Relaxed structures: P3121 GaPO4(10-12) on P3221 SiO2(10-11)

1 cell of GaPO4(10-12) on 2 of SiO2(10-11), with [1-210] along [1-210]; the film is strained by +0.7% and −1.3% in the plane and +0.3% along its normal. The learned potential PET-MAD placed the film on the substrate, for up to three pairs of terminations. DFT then relaxed up to 6 Å on each side of the interface, with the rest of the substrate held and the rest of the film rigid, and the same atoms of each slab alone.

The interface (18 Ga, 144 O, 18 P and 36 Si atoms), relaxed in r2SCAN+rVV10:
216
Lattice="4.874 0 0 0 13.6808 0 0 0 53.76" pbc="T T F"
O 3.217 0.142 7.01
O 0.78 6.982 7.01
O 3.18 5.485 7.157
O 0.743 12.325 7.157
Si 2.142 6.693 7.62
Si 4.579 13.533 7.62
O 1.702 3.316 7.742
O 4.139 10.157 7.742
Si 2.88 4.304 8.2
Si 0.443 11.144 8.2
O 0.51 1.047 8.354
O 2.947 7.887 8.354
Si 0.67 2.579 8.747
Si 3.107 9.419 8.747
O 4.133 3.442 8.764
O 1.696 10.282 8.764
O 1.983 5.482 9.199
O 4.42 12.323 9.199
O 1.455 2.608 10.197
O 3.892 9.449 10.197
O 3.413 0.697 10.568
Si 1.172 5.924 10.589
O 0.976 7.538 10.568
Si 3.609 12.764 10.589
O 4.59 5.261 10.79
O 2.153 12.101 10.79
Si 2.519 1.904 11.207
Si 0.082 8.745 11.207
O 3.544 3.045 11.786
O 2.13 5.372 11.765
O 1.107 9.886 11.786
O 4.567 12.213 11.765
Si 3.569 4.657 11.912
Si 1.132 11.497 11.912
O 1.675 1.264 12.422
O 4.112 8.105 12.422
O 4.112 5.041 13.381
O 1.675 11.881 13.381
Si 1.132 1.648 13.891
Si 3.569 8.488 13.891
O 1.107 3.26 14.017
O 3.544 10.1 14.017
O 4.529 1.033 14.086
O 2.092 7.874 14.086
Si 0.173 4.455 14.562
Si 2.61 11.295 14.562
O 2.092 1.036 15.039
O 4.529 7.876 15.039
O 1.107 5.65 15.107
O 3.544 12.49 15.107
Si 3.569 0.421 15.234
Si 1.132 7.262 15.234
O 4.112 3.869 15.744
O 1.675 10.709 15.744
O 4.112 0.805 16.702
O 1.675 7.645 16.702
Si 3.569 4.253 17.212
Si 1.132 11.093 17.212
O 3.544 5.864 17.339
O 1.107 12.705 17.339
O 2.092 3.638 17.407
O 4.529 10.478 17.407
Si 0.173 0.219 17.884
Si 2.61 7.059 17.884
O 1.107 1.414 18.429
O 4.529 3.641 18.36
O 3.544 8.255 18.429
O 2.092 10.481 18.36
Si 1.132 3.026 18.555
Si 3.569 9.866 18.555
O 1.675 6.474 19.065
O 4.112 13.314 19.065
O 1.675 3.41 20.024
O 4.112 10.25 20.024
O 4.457 6.224 20.455
Si 1.077 6.834 20.504
O 3.53 1.609 20.627
Si 3.611 13.673 20.568
O 1.004 8.422 20.781
O 2.204 12.979 20.947
Si 2.676 2.856 21.172
Si 0.057 9.632 21.268
O 2.064 6.181 21.621
O 3.644 4.05 21.662
Si 3.594 5.665 21.695
O 4.631 13.16 21.698
O 1.019 10.793 21.828
Si 1.13 12.397 22.019
O 3.889 9.089 22.405
O 1.855 2.361 22.466
O 4.382 6.226 22.979
O 1.443 12.629 23.59
Si 1.335 2.822 23.915
Si 3.426 9.55 23.885
O 3.585 11.151 23.907
O 4.773 2.111 24.039
O 1.147 4.41 24.049
Si 0.169 5.666 24.343
O 1.928 9.168 24.378
Si 2.62 12.237 24.635
O 3.485 13.587 24.752
Si 3.745 1.443 25.046
O 1.102 6.813 25.023
O 4.322 8.866 25.037
O 2.372 2.298 25.064
O 3.781 5.333 25.25
Si 0.935 8.371 25.362
O 2.148 11.63 26.058
O 4.568 1.39 26.493
Ga 3.47 5.62 26.957
O 1.05 8.602 27.027
O 1.712 5.454 27.358
O 4.435 12.662 27.372
P 4.096 0.437 27.636
O 4.449 4.141 27.576
Ga 3.097 11.38 27.574
O 2.579 0.635 27.701
O 3.895 7.272 27.691
O 3.894 9.77 27.948
P 4.72 8.497 28.076
P 0.877 4.559 28.261
O 1.726 3.361 28.688
O 4.812 0.909 28.9
Ga 1.615 1.578 28.926
O 2.353 11.941 29.172
O 0.44 5.419 29.452
O 0.381 8.358 29.51
O 2.492 1.139 30.439
O 4.35 2.913 30.625
P 1.919 11.542 30.58
O 0.426 11.887 30.744
Ga 4.349 4.718 30.806
O 2.195 10.043 30.761
O 2.652 5.328 30.882
Ga 1.002 8.779 31.246
P 3.454 1.891 31.349
O 2.65 12.287 31.707
O 4.384 0.895 32.034
O 0.433 5.531 32.109
P 1.911 5.944 32.066
O 2.065 7.473 32.059
Ga 4.354 12.755 32.07
O 2.602 2.689 32.332
O 0.03 9.602 32.634
O 2.465 5.424 33.397
O 0.164 12.333 33.698
O 1.95 0.444 33.995
Ga 1.916 2.265 33.959
O 4.506 7.55 33.967
P 4.349 9.079 33.964
O 2.885 9.515 34.05
O 0.209 2.835 34.214
Ga 3.452 6.261 34.689
P 1.05 13.099 34.689
O 0.206 9.685 35.166
O 2.884 3 35.328
P 4.348 3.438 35.415
O 4.502 4.967 35.408
Ga 1.917 10.249 35.419
O 1.947 12.071 35.383
O 0.165 0.184 35.681
O 2.467 7.096 35.983
O 0.028 2.919 36.745
O 2.601 9.827 37.047
O 2.068 5.044 37.316
P 1.913 6.573 37.313
O 4.387 11.619 37.344
Ga 4.353 13.44 37.308
O 0.448 7.009 37.399
O 2.646 0.329 37.562
Ga 1.015 3.755 38.038
P 3.486 10.593 38.038
O 2.644 7.179 38.515
O 0.447 0.494 38.677
O 4.384 9.565 38.732
P 1.911 0.933 38.764
O 2.065 2.461 38.757
Ga 4.354 7.744 38.768
O 2.602 11.359 39.03
O 0.03 4.59 39.332
O 2.465 0.413 40.094
O 0.164 7.321 40.396
O 4.506 2.539 40.665
P 4.349 4.068 40.662
O 2.885 4.504 40.748
O 1.95 9.114 40.693
Ga 1.916 10.935 40.657
O 0.18 11.596 40.843
Ga 3.376 1.324 41.369
P 1.051 8.078 41.412
O 0.259 4.615 41.87
O 1.992 7.056 42.065
O 2.835 11.694 42.141
P 4.359 12.149 42.087
O 4.377 13.669 42.106
Ga 1.956 5.254 42.153
O 0.219 8.837 42.423
O 2.26 2.16 42.562
O 0.116 11.602 43.356
O 2.903 4.793 43.676
O 1.721 0.16 43.935
P 1.591 1.667 43.876
O 0.121 2.111 43.874
Ga 1.765 12.041 43.989
O 4.537 6.685 44.175
Ga 4.616 8.519 44.203
O 2.944 9.222 44.16
Ga 3.797 3.304 44.575
P 3.471 5.844 44.9
O 2.344 2.297 45.049
O 0.78 9.471 45.318
O 2.445 11.306 45.406
P 2.301 9.692 45.519
O 4.242 4.677 45.643
O 2.358 6.508 45.558
O 2.947 9.231 46.743

The strained slab of P3121 GaPO4(10-12) alone (18 Ga, 72 O and 18 P atoms), relaxed in r2SCAN+rVV10:
108
Lattice="4.874 0 0 0 13.6808 0 0 0 34.56" pbc="T T F"
O 1.355 11.892 7.664
O 0.515 7.685 7.976
O 2.541 9.349 8.148
O 2.225 0.549 8.284
O 3.803 12.329 8.407
P 2.327 12.644 8.512
O 2.294 5.247 8.576
P 1.349 8.781 8.756
Ga 0.846 6.267 9.022
Ga 0.241 11.516 9.378
O 0.345 9.688 9.477
Ga 2.83 1.326 9.742
O 2.928 3.118 9.659
P 3.057 4.623 9.744
O 4.525 5.079 9.727
O 1.804 7.688 9.983
O 1.817 12.455 9.977
O 4.524 0.913 10.316
O 2.42 5.099 11.077
O 4.447 11.757 11.178
O 1.822 1.081 11.549
Ga 2.717 8.202 11.501
P 0.275 1.471 11.584
O 0.223 2.989 11.563
O 2.661 9.996 11.599
O 4.418 7.575 11.767
P 3.62 11.034 12.205
Ga 1.295 4.289 12.267
O 4.478 0.893 12.827
O 1.785 7.43 12.885
O 2.719 12.071 12.944
Ga 2.749 0.212 12.979
O 0.164 5.494 12.969
P 0.318 7.022 12.975
O 4.501 10.277 13.241
O 2.199 3.365 13.543
O 4.638 7.542 14.306
O 2.065 0.634 14.608
P 2.753 3.887 14.873
O 2.597 5.417 14.876
Ga 0.313 10.701 14.869
O 0.279 12.522 14.905
O 4.218 3.452 14.959
O 2.02 10.132 15.123
Ga 3.651 6.706 15.598
P 1.179 13.548 15.598
O 2.022 3.281 16.075
O 4.219 9.967 16.237
O 0.282 0.896 16.293
Ga 0.312 2.717 16.328
O 2.601 7.999 16.318
P 2.755 9.528 16.324
O 2.064 12.783 16.59
O 4.636 5.87 16.892
O 2.201 10.048 17.655
O 4.502 3.139 17.957
P 0.316 6.393 18.222
O 0.16 7.922 18.225
Ga 2.75 13.207 18.218
O 2.716 1.347 18.253
O 1.781 5.957 18.308
O 4.457 12.637 18.472
P 3.616 2.373 18.947
Ga 1.214 9.211 18.947
O 4.459 5.787 19.424
O 2.719 3.401 19.642
O 1.782 12.472 19.586
Ga 2.749 5.223 19.677
O 0.164 10.505 19.667
P 0.318 12.033 19.673
O 4.501 1.608 19.939
O 2.199 8.376 20.241
O 4.638 12.553 21.004
O 2.065 5.645 21.306
Ga 0.313 2.032 21.567
O 0.279 3.852 21.602
P 2.753 8.899 21.571
O 2.597 10.428 21.574
O 4.218 8.463 21.657
O 2.049 1.371 21.753
P 1.178 4.889 22.322
Ga 3.727 11.643 22.279
O 1.97 8.352 22.779
P 2.744 0.818 22.997
O 0.237 5.911 22.974
O 2.726 12.978 23.015
O 4.268 1.272 23.05
Ga 0.273 7.713 23.063
O 2.01 4.129 23.332
O 4.843 10.806 23.472
O 2.113 1.364 24.265
O 4.2 8.173 24.586
O 2.108 10.855 24.783
P 0.638 11.3 24.786
O 0.508 12.806 24.845
Ga 0.464 0.925 24.899
O 4.159 3.744 25.069
Ga 2.487 4.448 25.113
O 2.566 6.281 25.085
Ga 3.306 9.662 25.485
P 3.632 7.122 25.81
O 4.759 10.669 25.959
O 1.448 3.495 26.227
O 4.658 1.661 26.315
P 4.801 3.274 26.429
O 4.745 6.459 26.467
O 2.861 8.29 26.552
O 4.156 3.735 27.653

The interface (18 Ga, 144 O, 18 P and 36 Si atoms), relaxed in r2SCAN+rVV10:
216
Lattice="4.874 0 0 0 13.6808 0 0 0 56" pbc="T T F"
O 4.256 2.595 7.475
O 1.819 9.435 7.475
Si 3.633 3.105 8.768
Si 1.196 9.945 8.768
O 3.651 4.836 8.968
O 1.214 11.677 8.968
O 2.072 2.795 9.156
O 4.509 9.635 9.156
Si 3.029 5.871 9.931
Si 0.592 12.712 9.931
O 1.151 0.482 10.026
O 3.588 7.322 10.026
Si 1.095 2.146 10.217
O 4.458 2.668 10.164
Si 3.532 8.986 10.217
O 2.021 9.509 10.164
O 1.733 5.514 10.773
O 4.17 12.354 10.773
O 1.631 2.411 11.725
O 4.068 9.251 11.725
Si 1.123 5.906 12.247
Si 3.56 12.747 12.247
O 4.487 5.304 12.342
O 2.05 12.145 12.342
O 3.544 0.659 12.35
O 1.107 7.499 12.35
Si 2.595 1.862 12.876
Si 0.158 8.702 12.876
O 3.544 3.045 13.421
O 2.075 5.252 13.362
O 1.107 9.886 13.421
O 4.512 12.092 13.362
Si 3.569 4.657 13.548
Si 1.132 11.497 13.548
O 1.675 1.264 14.058
O 4.112 8.105 14.058
O 4.112 5.041 15.016
O 1.675 11.881 15.016
Si 1.132 1.648 15.526
Si 3.569 8.488 15.526
O 4.529 1.033 15.721
O 1.107 3.26 15.653
O 2.092 7.874 15.721
O 3.544 10.1 15.653
Si 0.173 4.455 16.198
Si 2.61 11.295 16.198
O 2.092 1.036 16.675
O 1.107 5.65 16.743
O 4.529 7.876 16.675
O 3.544 12.49 16.743
Si 3.569 0.421 16.87
Si 1.132 7.262 16.87
O 4.112 3.869 17.38
O 1.675 10.709 17.38
O 4.112 0.805 18.338
O 1.675 7.645 18.338
Si 3.569 4.253 18.848
Si 1.132 11.093 18.848
O 2.092 3.638 19.043
O 3.544 5.864 18.975
O 4.529 10.478 19.043
O 1.107 12.705 18.975
Si 0.173 0.219 19.52
Si 2.61 7.059 19.52
O 4.529 3.641 19.996
O 2.092 10.481 19.996
O 1.107 1.414 20.064
O 3.544 8.255 20.064
Si 1.132 3.026 20.191
Si 3.569 9.866 20.191
O 1.675 6.474 20.701
O 4.112 13.314 20.701
O 1.675 3.41 21.659
O 4.112 10.25 21.659
Si 3.624 0.065 22.179
O 3.616 1.679 22.243
Si 1.146 6.896 22.165
O 4.531 6.315 22.336
O 1.122 8.509 22.319
O 2.152 13.148 22.436
Si 2.675 2.863 22.808
Si 0.191 9.714 22.846
O 3.6 4.079 23.311
O 2.113 6.299 23.312
O 4.588 13.158 23.34
O 1.138 10.913 23.359
Si 3.594 5.682 23.493
Si 1.177 12.517 23.555
O 1.808 2.265 24.031
O 4.131 9.199 24.072
O 4.174 6.074 24.942
O 1.689 12.83 25.058
O 1.349 4.441 25.421
Si 1.301 2.822 25.462
Si 3.655 9.661 25.54
O 3.755 11.273 25.648
O 4.663 2.332 25.688
O 2.135 9.221 25.843
Si 0.357 5.559 26.055
Si 2.821 12.491 26.148
O 3.717 0.072 26.523
O 1.272 6.828 26.517
O 2.228 2.239 26.645
O 4.563 8.969 26.679
Si 3.737 1.677 26.832
Si 1.184 8.393 26.836
O 4.461 4.957 27.324
O 2.067 11.993 27.55
O 4.277 1.967 28.312
O 1.617 8.674 28.406
Ga 0.132 5.262 28.986
P 2.548 12.327 29.003
O 4.044 11.99 29.08
O 2.255 0.108 29.275
O 1.909 4.914 29.287
O 4.804 7.064 29.32
P 0.88 8.176 29.708
Ga 3.411 1.452 29.792
O 1.823 11.431 30
O 0.016 9.297 30.286
O 4.108 4.489 30.365
Ga 0.082 11.113 30.401
O 2.319 2.736 30.498
P 2.599 4.245 30.479
O 1.974 7.708 30.657
O 4.46 0.684 31.076
O 2.103 4.843 31.81
O 4.361 11.584 32.043
Ga 2.619 8.031 32.323
P 0.177 1.201 32.39
O 0.02 2.724 32.426
O 2.55 9.853 32.409
O 1.647 0.763 32.453
O 4.319 7.447 32.598
Ga 1.083 4.028 33.089
P 3.479 10.866 33.084
O 4.334 0.604 33.612
O 1.661 7.29 33.692
Ga 2.625 0.048 33.813
O 0.04 5.33 33.802
P 0.194 6.858 33.809
O 2.595 11.907 33.777
O 4.377 10.113 34.075
O 2.075 3.201 34.377
O 4.514 7.378 35.139
O 1.941 0.469 35.441
P 2.629 3.723 35.707
O 2.473 5.252 35.71
Ga 0.189 10.537 35.702
O 0.155 12.358 35.738
O 4.094 3.287 35.793
O 1.896 9.967 35.956
Ga 3.527 6.542 36.432
P 1.055 13.384 36.432
O 1.898 3.117 36.909
O 0.158 0.732 37.126
O 4.095 9.803 37.071
Ga 0.188 2.553 37.162
O 2.477 7.835 37.151
P 2.631 9.364 37.158
O 1.94 12.619 37.424
O 4.512 5.706 37.726
O 2.077 9.883 38.488
O 4.378 2.975 38.79
O 2.592 1.183 39.087
O 1.657 5.793 39.142
P 0.192 6.229 39.056
O 0.036 7.758 39.059
Ga 2.626 13.043 39.051
O 4.333 12.473 39.306
P 3.492 2.209 39.781
Ga 1.09 9.047 39.781
O 4.335 5.623 40.258
O 1.658 12.308 40.42
O 2.595 3.237 40.475
Ga 2.625 5.059 40.511
O 0.04 10.341 40.5
P 0.194 11.869 40.507
O 4.377 1.444 40.773
O 2.075 8.212 41.075
O 4.514 12.389 41.837
O 1.941 5.481 42.139
Ga 0.189 1.868 42.4
O 0.155 3.688 42.436
P 2.629 8.734 42.405
O 2.473 10.264 42.408
O 4.094 8.299 42.491
O 1.925 1.206 42.586
Ga 3.603 11.479 43.112
P 1.054 4.725 43.155
O 1.846 8.187 43.613
P 2.62 0.653 43.83
O 0.113 5.747 43.808
O 2.602 12.814 43.849
O 4.144 1.108 43.884
Ga 0.149 7.548 43.896
O 1.886 3.965 44.166
O 4.718 10.642 44.305
O 1.989 1.2 45.099
O 4.076 8.009 45.419
O 1.984 10.691 45.617
P 0.514 11.136 45.619
Ga 0.34 0.761 45.732
O 0.384 12.642 45.678
O 4.035 3.58 45.903
Ga 2.363 4.283 45.947
O 2.442 6.117 45.918
Ga 3.182 9.498 46.319
P 3.508 6.958 46.643
O 4.635 10.505 46.792
O 4.534 1.497 47.149
O 1.325 3.331 47.061
P 4.677 3.11 47.262
O 4.621 6.294 47.301
O 2.737 8.125 47.386
O 4.032 3.571 48.487
